Relaxed surfaces of CsHf8Sb4Te8 (P-6m2)

Miller indices refer to the conventional cell with roughly a = 8.0 Å, c = 13.1 Å. A slab's termination, or an adsorbate's site, needn't be the most stable one. Unless it was free, the lattice is the bulk crystal's, which may come from another functional.

A (20-23) slab (4 Cs, 32 Hf, 16 Sb and 32 Te atoms), relaxed in r2SCAN+rVV10 with the first 47 atoms held:
84
Lattice="8.1606 0 0 4.0803 33.0332 0 0 0 31.5431" pbc="T T F"
Cs 4.08 23.961 12.607
Hf 4.08 13.271 12.896
Hf 8.161 13.281 12.883
Hf 6.107 29.803 12.878
Hf 10.214 29.803 12.878
Te 4.08 10.47 13.603
Te 8.161 10.474 13.631
Te 6.136 27.009 13.61
Te 10.185 27.009 13.61
Sb 2.036 13.814 14.863
Sb 6.124 13.814 14.863
Sb 4.08 30.326 14.868
Sb 8.161 30.329 14.865
Hf 8.161 15.857 15.04
Hf 6.107 32.378 15.033
Hf 10.214 32.378 15.033
Hf 4.08 15.846 15.051
Te 4.08 1.367 15.224
Te 8.161 1.395 15.223
Te 6.105 17.901 15.203
Te 10.217 17.901 15.203
Cs 4.08 5.176 15.316
Hf 2.054 11.018 15.588
Hf 6.107 11.018 15.588
Hf 4.08 27.529 15.593
Hf 8.161 27.52 15.606
Te 2.024 8.224 16.319
Te 6.136 8.224 16.319
Te 4.08 24.723 16.34
Te 8.161 24.719 16.313
Sb 4.08 11.542 17.578
Sb 8.161 11.545 17.575
Sb 6.117 28.063 17.573
Sb 10.205 28.063 17.573
Hf 2.054 13.593 17.743
Hf 6.107 13.593 17.743
Hf 4.08 30.105 17.749
Hf 8.161 30.095 17.761
Te 4.08 15.643 17.933
Te 8.161 15.616 17.934
Te 6.136 32.15 17.913
Te 10.185 32.15 17.913
Cs 8.161 19.425 18.026
Hf 4.08 8.745 18.303
Hf 8.161 8.735 18.316
Hf 6.134 25.267 18.297
Hf 10.187 25.267 18.297
Te 6.121 32.161 8.321
Te 10.2 32.161 8.321
Hf 4.08 31.878 10.165
Hf 8.161 31.892 10.17
Te 4.08 29.166 10.887
Te 8.161 29.188 10.9
Te 2.045 13.6 11.043
Te 6.116 13.6 11.043
Te 2.052 3.454 11.973
Te 6.109 3.454 11.973
Sb 6.113 32.601 12.131
Sb 10.208 32.601 12.131
Hf 4.08 1.604 12.436
Hf 8.161 1.627 12.448
Te 8.161 5.936 19.132
Te 4.08 5.946 19.158
Sb 2.041 9.418 20.22
Sb 6.119 9.418 20.22
Hf 6.14 27.544 20.286
Hf 10.181 27.544 20.286
Sb 8.161 25.436 20.384
Sb 4.08 25.464 20.362
Hf 4.08 11.456 20.474
Hf 8.161 11.461 20.471
Te 2.041 13.465 20.651
Te 6.119 13.465 20.651
Te 4.08 29.579 20.679
Te 8.161 29.6 20.668
Cs 8.161 0.348 20.768
Hf 2.021 6.758 21.035
Hf 6.14 6.758 21.035
Hf 2.049 9.064 22.981
Hf 6.112 9.064 22.981
Sb 4.08 6.955 23.109
Sb 8.161 6.964 23.134
Te 4.08 11.074 23.361
Te 8.161 11.063 23.355

A (10-12) slab (3 Cs, 24 Hf, 12 Sb and 24 Te atoms), relaxed in r2SCAN+rVV10 with the first 39 atoms held:
63
Lattice="8.1606 0 0 0 18.9791 0 0 0 33.1854" pbc="T T F"
Hf 2.027 14.196 12.581
Hf 6.134 14.196 12.581
Hf 0 0.071 12.74
Hf 4.08 0.084 12.73
Te 2.056 11.325 12.906
Te 6.105 11.325 12.906
Te 2.024 2.084 13.183
Te 6.136 2.084 13.183
Sb 0 14.43 14.626
Sb 4.08 14.433 14.623
Hf 0 11.557 14.944
Hf 4.08 11.546 14.955
Hf 2.027 16.436 15.082
Hf 6.134 16.436 15.082
Te 0 8.673 15.283
Te 4.08 8.673 15.255
Te 0 18.438 15.563
Te 4.08 18.411 15.56
Cs 4.08 3.189 16.195
Sb 2.036 11.803 16.98
Sb 6.124 11.803 16.98
Hf 2.054 8.932 17.298
Hf 6.107 8.932 17.298
Hf 0 13.799 17.446
Hf 4.08 13.787 17.456
Te 2.024 6.062 17.623
Te 6.136 6.062 17.623
Te 2.056 15.8 17.899
Te 6.105 15.8 17.899
Sb 0 9.17 19.339
Sb 4.08 9.166 19.342
Hf 0 6.283 19.671
Hf 4.08 6.294 19.66
Hf 2.054 11.173 19.798
Hf 6.107 11.173 19.798
Te 0 3.41 19.972
Te 4.08 3.41 19.999
Te 0 13.147 20.276
Te 4.08 13.175 20.279
Te 2.04 17.191 8.364
Te 6.121 17.191 8.364
Hf 0 16.673 10.163
Hf 4.08 16.676 10.165
Te 0 13.882 10.519
Te 4.08 13.891 10.533
Cs 0 8.437 11.584
Sb 2.041 17.082 12.222
Sb 6.119 17.082 12.222
Cs 0 16.992 20.772
Sb 2.041 6.675 21.64
Sb 6.12 6.675 21.64
Hf 2.022 3.921 21.989
Hf 6.138 3.921 21.989
Hf 0 8.642 22.2
Hf 4.08 8.635 22.201
Te 2.041 10.608 22.652
Te 6.119 10.608 22.652
Sb 0 3.773 24.095
Sb 4.08 3.771 24.074
Hf 2.049 5.87 24.299
Hf 6.112 5.87 24.299
Te 0 7.793 24.982
Te 4.08 7.803 24.989
